Relaxed structures: amorphous Ti35Si33Nb32 oxide

A learned potential made each cell by melting and quenching, and DFT then relaxed it at 0 K.

A cell of the glass, with its volume free (Nb10O67Si10Ti11), relaxed in r2SCAN+rVV10:
98
Lattice="11.0633 0 0 0 11.0633 0 0 0 11.0633" pbc="T T T"
O 6.244 1.607 0.21
O 3.486 4.263 0.278
Nb 7.522 8.32 0.284
O 3.059 9.053 0.525
Ti 9.429 2.015 0.632
O 0.534 6.953 0.64
O 10.838 3.06 0.707
Nb 0.048 4.999 0.717
Si 2.878 10.679 0.68
Ti 6.099 0.014 1.025
O 4.293 0.174 1.171
O 7.022 6.562 1.167
O 9.996 0.427 1.338
Ti 7.529 4.871 1.276
O 9.347 5.284 1.253
O 3.24 6.682 1.255
O 5.814 8.911 1.389
O 8.152 2.834 1.629
Si 3.063 5.089 1.637
O 1.71 11.015 1.731
O 8.78 8.583 1.766
O 1.497 4.785 1.917
Ti 4.287 8.123 2.066
Ti 0.215 0.372 2.572
O 7.076 0.554 2.621
O 6.801 4.372 2.878
O 3.902 4.686 2.947
O 3.365 9.257 3.112
Si 9.236 8.963 3.239
O 0.49 1.976 3.367
Nb 7.228 2.597 3.446
O 4.746 7.053 3.463
O 10.575 9.934 3.473
O 5.307 2.318 3.667
O 9.094 2.294 3.975
O 10.578 4.489 4.099
O 8.097 9.689 4.119
O 5.564 10.086 4.086
Si 6.966 10.817 4.09
Si 4.134 5.737 4.191
O 9.811 7.83 4.246
Si 10.564 2.857 4.327
Si 3.997 9.936 4.45
O 3.357 0.361 4.641
O 8.068 5.99 4.667
Ti 4.064 1.985 4.947
O 2.659 5.908 4.855
Ti 9.87 5.942 4.973
O 7.133 0.958 5.125
O 7.242 3.433 5.28
O 5.162 5.207 5.311
O 1.647 9.263 5.257
O 2.686 3.068 5.562
Nb 10.855 9.187 5.601
O 0.352 6.956 5.683
Ti 6.907 5.262 5.832
O 3.995 9.058 5.79
O 11.045 2.553 5.856
O 10.486 10.99 5.933
Si 1.747 6.267 6.144
O 5.046 1.85 6.438
O 9.609 5.198 6.62
Si 2.587 8.909 6.66
Nb 6.865 2.248 6.868
Ti 1.603 3.051 6.961
O 1.252 4.973 7.031
O 2.591 7.31 7.034
O 9.575 8.715 7.034
O 6.921 6.561 7.244
Ti 10.338 1.216 7.297
O 8.583 1.498 7.261
O 0.886 9.2 7.4
O 6.994 4.122 7.47
O 1.474 1.206 7.563
O 3.06 9.909 7.926
O 10.782 3.068 8.194
Nb 10.405 4.909 8.334
O 2.727 3.423 8.481
O 10.883 6.863 8.57
O 6.357 2.099 8.726
Nb 1.588 10.766 8.717
O 10.642 10.95 8.661
Nb 10.361 8.592 8.756
Nb 6.875 5.704 8.859
O 4.966 5.191 8.969
O 8.781 5.229 9.198
Nb 3.273 4.816 9.543
O 2.57 6.549 9.648
O 6.73 7.266 9.874
O 0.957 9.059 9.902
O 0.565 4.832 10.001
O 8.582 2.139 10.097
O 9.052 8.437 10.089
Si 6.991 2.513 10.154
O 2.415 0.268 10.315
O 6.853 4.121 10.595
Ti 1.879 7.722 10.87
O 7.184 10.157 10.925

A cell of the glass, with its volume free (Nb10O69Si11Ti11), relaxed in r2SCAN+rVV10:
101
Lattice="11.6181 0 0 0 11.6181 0 0 0 11.6181" pbc="T T T"
Si 3.258 0.934 0.437
O 7.403 1.05 0.52
O 4.294 5.187 0.476
O 7.041 5.916 0.585
Si 11.549 6.616 0.645
O 1.963 0.015 0.756
Si 8.898 1.625 0.765
O 8.879 3.248 0.833
O 0.084 8.213 0.758
O 3.071 2.482 0.867
Nb 1.023 9.946 0.895
O 10.048 6.079 1.02
Ti 8.583 5.006 1.052
O 4.545 0.283 1.205
Nb 5.283 6.597 1.33
O 1.044 5.898 1.572
Ti 4.039 3.814 1.677
Ti 6.058 1.098 1.766
O 5.564 2.799 1.82
O 3.755 7.639 1.857
O 11.146 10.671 1.9
O 9.318 0.958 2.196
O 1.902 9.477 2.534
O 5.131 5.143 2.79
O 8.337 5.076 2.834
O 2.696 4.08 2.982
O 6.245 7.366 3.012
Nb 10.26 11.384 3.329
O 11.206 4.547 3.449
Nb 1.332 5.236 3.38
Nb 2.981 8.23 3.44
O 6.543 0.721 3.486
Ti 9.714 5.504 3.911
O 1.394 7.17 3.939
O 10.069 7.303 4.006
O 9.13 10.102 4.073
O 11.067 1.281 4.209
O 4.183 9.535 4.23
Nb 5.637 6.223 4.349
O 3.785 6.64 4.383
O 11.513 10.153 4.623
Ti 6.323 1.417 5.13
O 6.663 4.802 5.113
Ti 10.024 8.72 5.124
O 4.615 2.011 5.311
O 1.544 5.129 5.31
O 1.71 2.058 5.406
O 9.23 4.821 5.491
Si 0.133 1.707 5.601
O 7.71 2.53 5.612
Si 3.636 9.827 5.732
O 2.456 8.629 5.76
O 2.514 10.992 5.878
Si 7.843 4.104 5.963
Ti 0.959 9.921 6.047
Ti 1.519 6.761 6.09
O 0.052 8.14 6.14
O 5.55 6.841 6.237
O 8.647 7.905 6.159
O 6.451 0.094 6.329
O 11.063 2.933 6.417
O 11.504 0.38 6.541
Nb 3.194 2.64 6.483
O 4.191 4.259 6.599
O 4.773 9.789 6.848
O 9.702 10.039 6.955
Ti 4.511 5.884 7.342
O 2.898 6.634 7.281
O 0.396 5.775 7.459
Si 5.972 10.706 7.489
O 7.745 4.362 7.575
O 1.853 3.494 7.675
Si 10.719 11.084 7.654
Ti 8.523 8.619 7.762
O 3.561 1.451 7.863
Ti 0.128 3.765 7.872
O 0.433 10.166 7.937
O 7.187 9.805 7.978
O 10.143 4.887 8.705
O 10.036 0.303 8.812
O 9.994 7.965 8.828
O 2.905 10.672 8.836
O 5.387 11.495 8.782
Si 8.668 4.203 8.909
Si 3.863 0.349 9.026
Nb 11.295 6.702 8.963
O 7.485 7.458 9.005
O 1.187 7.85 8.974
O 5.247 5.695 9.051
O 11.437 2.518 9.233
O 8.836 2.624 9.23
Si 10.108 1.696 9.656
Nb 1.596 9.573 9.658
Nb 6.576 6.394 10.125
O 7.947 4.935 10.167
O 3.601 0.973 10.465
O 0.264 10.363 10.63
O 0.072 6.115 10.702
O 9.961 1.262 11.21
O 5.529 7.536 11.258
O 2.407 9.148 11.267

A cell of the glass, with its volume free (Nb10O67Si10Ti11), relaxed in r2SCAN+rVV10:
98
Lattice="11.0843 0 0 0 11.0843 0 0 0 11.0843" pbc="T T T"
Si 4.133 3.903 0.163
Ti 0.899 3.631 0.366
O 1.776 7.008 0.438
O 10.516 8.456 0.386
Si 7.201 7.342 0.485
Ti 1.128 0.581 0.644
O 10.363 0.14 0.713
O 3.492 9.012 0.668
O 7.899 10.28 0.841
Si 6.638 0.206 0.939
O 2.807 3.487 1.031
O 5.461 3.611 1.001
O 5.774 7.908 0.969
O 8.365 3.768 1.171
O 2.873 0.816 1.277
Si 4.785 8.996 1.65
O 5.438 10.468 1.626
O 8.215 7.492 1.729
Nb 0.845 8.133 1.692
O 7.015 1.434 1.898
O 0.737 2.196 1.938
O 0.365 4.625 1.872
Ti 6.893 3.234 2.036
O 1.152 9.834 2.002
O 3.952 5.506 2.537
Ti 2.936 1.988 2.607
Si 0.485 3.43 2.996
O 10.523 7.576 2.978
Si 8.924 7.273 3.13
O 4.394 8.693 3.19
O 1.906 7.346 3.391
O 4.577 2.008 3.485
O 2.026 3.579 3.613
O 8.874 5.731 3.616
O 6.873 3.916 3.719
Nb 2.687 5.487 3.704
O 2.116 0.947 3.859
O 10.375 3.288 4.036
O 8.332 8.279 4.279
O 0.583 5.51 4.607
Ti 0.645 7.369 4.824
Ti 9.819 4.856 4.867
Ti 4.329 9.268 4.928
Ti 5.066 1.404 5.107
O 10.864 9.005 5.081
O 5.442 10.7 5.059
Si 6.941 3.987 5.341
O 3.501 5.642 5.331
Si 2.185 0.529 5.41
O 2.774 10.08 5.453
O 6.265 2.558 5.795
O 8.479 4.129 5.875
O 6.166 5.298 5.928
O 9.947 6.658 5.916
Nb 9.208 8.785 5.91
O 0.739 0.733 6.097
O 3.419 1.476 6.081
O 4.708 7.899 6.062
O 1.646 7.627 6.334
O 9.194 10.607 6.446
Nb 4.703 6.129 6.847
O 7.97 8.021 7.177
O 4.442 4.069 7.357
Nb 10.648 0.138 7.539
O 10.981 4.605 7.556
O 10.459 8.355 7.626
Nb 10.251 6.326 7.882
Ti 1.287 8.414 7.913
O 1.962 2.615 8.044
O 1.128 10.217 7.984
O 5.204 1.162 8.08
Nb 3.856 2.569 8.092
O 3.208 6.169 8.114
O 10.39 1.866 8.152
O 5.753 6.852 8.353
Ti 6.931 8.154 8.616
O 6.203 9.815 8.576
Ti 0.39 3.228 8.729
O 0.691 6.834 8.947
O 8.907 5.947 9.018
Si 5.469 0.03 9.205
O 9.7 10.474 9.172
O 2.712 8.358 9.323
O 7.529 3.37 9.487
O 3.993 10.655 9.692
O 4.095 2.955 9.905
O 1.63 4.559 9.934
Nb 2.526 6.254 9.883
O 10.376 3.892 10.299
O 7.801 8.24 10.304
Si 2.967 9.622 10.344
Nb 8.429 4.46 10.443
O 6.259 0.62 10.495
O 0.979 2.005 10.502
O 1.547 10.349 10.544
O 4.01 5.451 10.72
Nb 9.457 9.917 10.927
O 7.148 5.839 11.038

A cell of the glass, with its volume free (Nb10O67Si10Ti11), relaxed in r2SCAN+rVV10:
98
Lattice="11.1767 0 0 0 11.1767 0 0 0 11.1767" pbc="T T T"
Nb 6.039 1.107 0.242
O 5.74 7.002 0.317
Si 1.723 0.182 0.44
O 8.872 6.961 0.359
Ti 1.822 5.521 0.498
O 9.38 9.974 0.452
O 2.475 3.906 0.882
O 3.208 6.558 0.92
O 7.418 2.188 0.986
Nb 6.196 5.239 1.184
O 6.778 10.73 1.151
O 0.914 10.198 1.257
O 2.28 1.244 1.498
O 8.037 4.733 1.498
Nb 9.958 5.62 1.54
Nb 3.649 2.546 1.683
O 4.955 1.133 1.797
O 5.177 3.866 1.813
O 9.733 1.205 1.877
O 4.76 9.155 1.947
Nb 10.394 10.678 1.915
O 10.284 3.874 2.038
Ti 8.732 2.773 2.086
Ti 4.263 7.403 2.111
O 0.806 6.171 2.155
Si 6.224 9.731 2.284
O 7.344 8.526 2.354
O 5.583 6.281 2.688
O 9.451 6.617 3.079
O 9.796 9.518 3.237
O 2.948 7.354 3.379
Ti 8.617 8.173 3.548
O 0.426 0.276 3.582
O 3.478 2.646 3.573
Si 1.683 6.368 3.558
O 8.304 2.617 3.815
O 6.13 10.261 3.843
O 2.197 4.861 3.89
Si 2.69 3.549 4.628
O 0.822 6.879 4.805
O 7.896 8.65 5.145
Nb 0.69 0.875 5.217
O 1.481 2.599 5.216
O 6.221 3.424 5.376
Ti 7.834 2.654 5.56
O 7.533 0.596 5.662
Nb 6.314 10.139 5.703
O 10.165 1.215 5.908
O 3.643 3.827 5.925
O 8.806 4.147 6.104
O 2.028 11.007 6.081
O 9.805 6.84 6.201
O 4.762 11.108 6.159
Si 5.18 4.219 6.342
O 5.267 5.836 6.26
O 5.561 8.478 6.41
Ti 0.489 6.295 6.505
O 10.014 9.808 6.451
O 1.426 4.789 6.789
Ti 8.956 8.33 6.83
Si 3.362 0.169 6.997
Nb 8.963 0.113 7.06
O 7.524 6.827 7.131
Si 5.903 7.053 7.128
O 7.617 9.921 7.333
Ti 8.816 5.398 7.375
O 3.195 1.696 7.457
O 8.163 2.032 7.584
Ti 2.191 3.287 7.671
O 1.002 7.515 7.725
O 5.477 3.708 7.815
O 10.508 5.542 8.216
O 3.461 10.334 8.246
O 0.632 2.473 8.269
O 9.867 0.225 8.713
O 7.989 4.461 8.695
O 5.488 6.958 8.691
O 9.37 8.056 8.651
Si 7.978 2.862 9.006
O 3.106 3.877 9.051
Nb 0.312 6.815 9.376
Ti 10.753 1.646 9.457
Ti 4.892 3.487 9.554
O 6.62 2.315 9.711
Si 4.053 10.262 9.751
O 1.941 6.163 9.902
O 9.292 2.605 9.959
O 5.39 11.139 9.969
Si 5.692 7.79 10.078
O 7.123 8.599 10.053
O 4.401 8.746 10.134
O 11.02 8.201 10.5
Nb 8.976 8.471 10.524
O 5.642 4.717 10.567
O 2.861 10.736 10.719
O 0.563 0.948 10.775
O 4.409 2.275 10.922
O 11.033 5.54 11.104

A cell of the glass, with its volume free (Nb10O69Si11Ti11), relaxed in r2SCAN+rVV10:
101
Lattice="11.22 0 0 0 11.22 0 0 0 11.22" pbc="T T T"
O 3.505 9.755 0.073
O 11.206 1.598 0.198
O 5.12 3.237 0.206
O 1.81 8.009 0.333
O 7.42 4.391 0.525
O 7.981 0.805 0.635
Ti 3.663 0.273 0.691
O 5.39 0.714 0.71
Si 7.608 7.899 1.047
O 8.692 6.681 1.106
Si 6.135 3.79 1.348
O 2.171 5.213 1.295
O 10.165 11.031 1.373
O 2.41 1.212 1.596
O 3.888 7.256 1.569
O 8.331 9.241 1.565
Ti 0.702 0.663 1.764
Ti 3.024 8.877 1.769
Ti 6.725 0.85 1.994
O 10.841 5.325 2.033
O 6.406 7.684 2.086
O 1.315 9.975 2.15
O 5.421 4.906 2.243
O 10.653 7.971 2.207
O 6.654 2.603 2.323
Si 9.836 6.585 2.258
O 3.997 10.417 2.324
Si 9.224 10.24 2.43
Si 1.172 5.374 2.583
Ti 5.211 6.568 2.862
O 8.079 11.189 3.146
O 0.23 1.704 3.157
O 1.404 6.821 3.275
Ti 0.729 8.602 3.396
O 1.497 4.077 3.491
O 10.255 9.918 3.647
O 5.743 0.216 3.719
O 9.14 6.469 3.728
O 2.894 8.832 3.707
Si 0.646 2.9 4.2
Ti 3.956 10.207 4.227
O 4.136 6.618 4.364
O 6.548 6.605 4.478
O 10.533 3.637 4.77
O 8.129 8.98 4.821
O 5.434 9.209 4.915
Nb 6.993 10.548 4.886
O 0.541 8.877 5.197
O 2.752 11.138 5.297
O 1.507 2.234 5.4
Nb 8.264 6.773 5.397
Nb 10.035 9.533 5.628
O 8.742 0.021 5.715
Ti 5.13 7.147 5.737
O 0.038 0.168 6.081
Si 1.58 0.753 6.091
O 8.716 5.056 6.111
Si 10.009 4.056 6.241
O 9.719 7.734 6.193
O 6.24 0.056 6.488
O 3.787 8.052 6.677
O 5.03 5.592 6.946
O 7.017 7.443 6.859
O 9.602 2.658 6.977
O 11.157 4.792 7.139
Ti 9.645 0.859 7.249
O 9.844 9.968 7.576
O 1.917 0.957 7.693
Si 6.667 0.054 8.053
O 8.112 0.732 8.268
Si 3.799 8.205 8.257
O 6.756 9.723 8.536
O 4.057 3.605 8.667
Nb 5.278 5.23 8.71
O 3.316 9.715 8.672
O 5.17 7.478 8.791
O 5.589 0.883 8.919
O 10.669 0.916 8.918
Nb 7.155 7.904 8.851
O 9.044 7.899 8.909
Ti 0.173 4.677 8.95
Si 10.006 9.198 8.993
O 6.472 3.556 9.082
O 7.092 5.854 9.134
O 2.733 7.448 9.237
O 0.32 8.748 9.186
Ti 1.23 1.33 9.326
O 0.928 3.114 9.288
O 9.703 4.99 9.569
Nb 4.762 2.335 9.787
Nb 8.088 4.148 10.014
O 1.263 5.64 10.036
Nb 1.964 9.26 10.001
O 8.848 2.504 10.173
O 9.491 10.179 10.179
O 3.2 1.432 10.279
O 4.28 5.618 10.35
O 1.329 10.938 10.431
Nb 9.594 0.758 10.825
O 7.058 8.066 10.764
Nb 2.673 6.279 11.063

A cell of the glass, with its volume free (Nb10O67Si10Ti11), relaxed in r2SCAN+rVV10:
98
Lattice="11.0805 0 0 0 11.0805 0 0 0 11.0805" pbc="T T T"
Ti 7.114 1.488 0.059
Ti 2.605 8.651 0.235
O 10.304 6.48 0.332
O 1.959 0.54 0.725
Nb 1.092 2.024 0.828
O 6.498 6.106 0.794
O 4.563 8.558 0.793
O 0.113 4.256 0.877
Ti 5.559 4.505 0.882
O 7.736 9.067 0.913
O 6.529 2.988 0.966
Nb 6.204 7.914 1.11
O 8.258 0.597 1.169
O 10.073 9.564 1.665
O 1.964 8.956 1.838
Si 8.567 10.227 1.812
O 4.282 4.654 2.17
Ti 0.087 5.674 2.196
O 10.836 1.743 2.402
O 2.117 2.587 2.621
O 11.057 7.399 2.832
O 9.916 4.777 3.038
O 1.677 5.231 3.016
O 6.228 7.88 2.952
Nb 0.806 9.015 3.432
O 8.143 10.262 3.355
O 7.495 5.626 3.516
O 1.325 10.966 3.51
Nb 3.088 4.113 3.554
Nb 0.859 1.617 3.854
O 4.481 2.707 3.975
Si 8.719 4.722 4.104
Si 7.009 7.042 4.132
O 8.191 3.22 4.305
O 2.088 8.457 4.572
O 8.28 7.856 4.661
O 10.539 9.539 4.804
Ti 8.453 9.646 5.043
O 10.532 2.518 5.129
O 2 3.022 5.064
O 3.692 5.232 5.06
O 5.865 6.771 5.224
O 9.31 5.418 5.439
Nb 5.229 2.317 5.612
O 9.168 0.318 5.749
O 4.316 0.499 5.731
Ti 8.657 2.134 5.702
O 6.008 4.145 5.712
O 6.696 9.734 5.66
O 6.866 1.505 5.784
Si 5.113 5.468 5.804
O 0.886 0.781 5.939
O 0.624 6.859 5.926
Ti 0.803 2.879 6.442
Si 10.523 5.871 6.412
Ti 1.997 7.985 6.433
O 3.859 8.709 6.418
Nb 5.063 10.071 6.47
Nb 10.823 10.58 6.638
O 0.236 4.524 6.807
O 9.226 9.161 7.055
O 1.056 9.307 7.181
O 4.44 2.783 7.275
O 8.738 2.999 7.324
O 5.011 5.883 7.414
O 9.766 6.573 7.655
O 7.258 7.541 7.675
O 2.597 7.092 8.034
Si 8.846 7.868 7.951
O 10.415 0.498 8.19
O 1.244 2.572 8.213
Si 6.314 6.415 8.321
O 5.369 10.492 8.277
O 7.156 5.091 8.623
O 2.968 4.446 8.672
Ti 8.023 3.495 8.909
Ti 4.574 3.047 9.044
Si 1.602 3.726 9.278
Nb 3.593 6.218 9.276
O 6.357 2.659 9.396
O 0.515 4.923 9.489
O 5.377 7.072 9.501
O 3.834 1.531 9.579
O 9 8.025 9.564
Si 9.89 0.75 9.71
O 8.444 1.536 9.714
Ti 4.517 10.973 9.815
O 3.194 9.797 10.029
O 9.148 4.25 10.154
O 9.774 10.343 10.31
O 4.729 4.566 10.354
O 0.801 8.566 10.505
O 10.847 1.713 10.554
O 2.119 3.157 10.696
Si 10.487 4.987 10.687
O 2.821 6.809 10.823
O 5.854 0.219 11.028
Nb 10.164 8.59 10.972
